Relaxed structures: In0.5625Ga0.4375As/In0.375Al0.625As0.875P0.125 on In0.625Al0.375As(001)

Each layer is strained to the substrate's lattice, and an alloy is one quasirandom cell.

Bulk In0.375Al0.625As0.875P0.125, strained in its (001) plane (10 Al, 14 As, 6 In and 2 P atoms), relaxed in r2SCAN+rVV10:
32
Lattice="8.3835 0 0 0 8.3835 0 0 0 11.2937" pbc="T T T"
In 0.006 4.233 0.743
Al 4.185 4.225 0.745
In 0.006 8.336 0.744
In 4.187 8.338 0.747
As 2.204 4.205 2.209
As 6.18 4.204 2.21
As 2.095 8.378 2.321
As 6.289 8.378 2.324
Al 2.125 2.13 3.591
Al 6.254 2.13 3.613
Al 2.125 6.26 3.578
Al 6.254 6.259 3.598
As 0.012 2.206 4.911
As 0.01 6.176 4.851
As 4.174 2.097 5.019
As 4.176 6.289 4.962
Al 0.052 4.227 6.335
Al 4.143 4.227 6.337
Al 4.142 8.349 6.349
In 0.042 8.351 6.336
P 2.101 4.296 7.632
As 6.288 4.295 7.619
P 2.207 8.282 7.738
As 6.177 8.285 7.734
In 2.136 2.127 9.049
Al 2.132 6.258 9.047
In 6.252 2.132 9.115
Al 6.259 6.253 9.12
As 0.018 6.285 10.383
As 4.179 6.172 10.5
As 0.019 2.091 10.561
As 4.175 2.197 10.679

A superlattice of the two layers (15 Al, 46 As, 11 Ga, 22 In and 2 P atoms), relaxed in r2SCAN:
96
Lattice="8.3835 0 0 0 8.3835 0 0 0 34.5307" pbc="T T T"
Ga 4.216 4.208 0.777
In 8.362 4.198 0.759
In 4.216 8.377 0.815
In 8.358 8.369 0.775
As 2.187 4.27 2.178
As 6.201 4.187 2.255
As 2.085 8.295 2.33
As 6.297 0.011 2.409
In 2.107 2.143 3.717
Ga 6.271 2.153 3.699
Ga 2.111 6.229 3.663
Ga 6.274 6.237 3.671
As 4.194 6.195 5.034
As 8.382 6.18 5.012
As 8.268 2.198 5.136
As 4.304 2.189 5.16
Ga 4.227 4.231 6.528
Ga 8.346 4.229 6.521
In 4.229 8.345 6.547
In 8.338 8.343 6.545
As 2.094 4.197 7.827
As 6.288 4.299 7.946
As 2.101 0.007 8.035
As 6.273 8.278 8.156
In 2.116 2.166 9.499
In 6.272 2.157 9.506
In 2.113 6.229 9.491
Ga 6.274 6.227 9.496
As 8.277 6.265 10.906
As 0.004 2.101 11.032
As 4.3 6.169 10.979
As 4.192 2.212 11.104
Ga 4.231 4.232 12.511
In 8.347 4.228 12.527
In 4.227 8.343 12.48
In 8.337 8.333 12.522
As 2.198 4.308 13.912
As 6.188 4.198 14.031
As 2.113 8.263 14.01
As 6.257 8.381 14.131
In 2.129 2.125 15.385
Ga 6.238 2.129 15.429
Ga 2.138 6.252 15.417
Ga 6.244 6.257 15.433
As 0 6.264 16.719
As 8.287 2.11 16.779
As 4.19 6.194 16.849
As 4.275 2.184 16.906
Al 4.212 4.197 18.317
In 8.363 4.203 18.337
In 4.211 8.368 18.343
In 8.359 8.366 18.3
As 2.208 4.18 19.761
As 6.172 4.198 19.818
As 2.082 0.015 19.869
As 6.296 0.003 19.93
Al 2.126 6.261 21.12
Al 2.125 2.127 21.172
Al 6.254 2.13 21.214
Al 6.254 6.262 21.184
As 0.022 6.175 22.417
As 0.017 2.207 22.496
As 4.165 6.292 22.529
As 4.168 2.095 22.604
Al 0.057 4.231 23.908
Al 4.138 4.231 23.91
In 0.045 8.347 23.909
Al 4.138 8.346 23.926
P 2.1 4.297 25.206
As 6.289 4.298 25.189
P 2.207 8.282 25.315
As 6.177 8.285 25.306
In 2.135 2.128 26.625
Al 2.131 6.259 26.616
In 6.254 2.135 26.69
Al 6.26 6.254 26.693
As 0.021 6.291 27.955
As 0.023 2.086 28.142
As 4.175 6.164 28.066
As 4.172 2.206 28.253
In 0.016 4.238 29.603
Al 4.18 4.231 29.623
In 0.017 8.33 29.628
In 4.181 8.333 29.591
As 2.194 4.217 31.098
As 6.194 4.211 31.061
As 2.124 8.368 31.205
As 6.266 8.373 31.17
Al 6.256 2.129 32.444
Al 6.257 6.262 32.45
Al 2.132 2.129 32.463
Al 2.135 6.263 32.494
As 8.381 2.099 33.726
As 8.369 6.281 33.72
As 4.199 2.187 33.858
As 4.217 6.204 33.852
